Relaxed surfaces of SmCN2Cl (P21/m)

Miller indices refer to the conventional cell with roughly a = 5.4 Å, b = 3.8 Å, c = 7.5 Å, beta = 99.6°. A slab's termination, or an adsorbate's site, needn't be the most stable one. Unless it was free, the lattice is the bulk crystal's, which may come from another functional.

A (001) slab (4 C, 4 Cl, 8 N and 4 Sm atoms), relaxed in r2SCAN:
20
Lattice="3.8115 0 0 0 5.3167 0 0 0 30.6603" pbc="T T F"
Cl 0.953 5.285 7.965
Sm 2.859 4.769 9.924
N 0.953 3.176 10.239
C 0.953 2.008 10.56
N 0.953 0.819 10.902
N 2.859 4.511 12.498
C 2.859 3.285 12.684
N 2.859 2.089 12.851
Sm 0.953 0.615 13.398
Cl 0.953 3.443 15.052
Cl 2.859 0.705 15.608
Sm 2.859 3.533 17.262
N 0.953 2.059 17.81
C 0.953 0.862 17.977
N 0.953 4.953 18.163
N 2.859 3.329 19.759
C 2.859 2.139 20.1
N 2.859 0.972 20.421
Sm 0.953 4.695 20.736
Cl 2.859 4.179 22.695
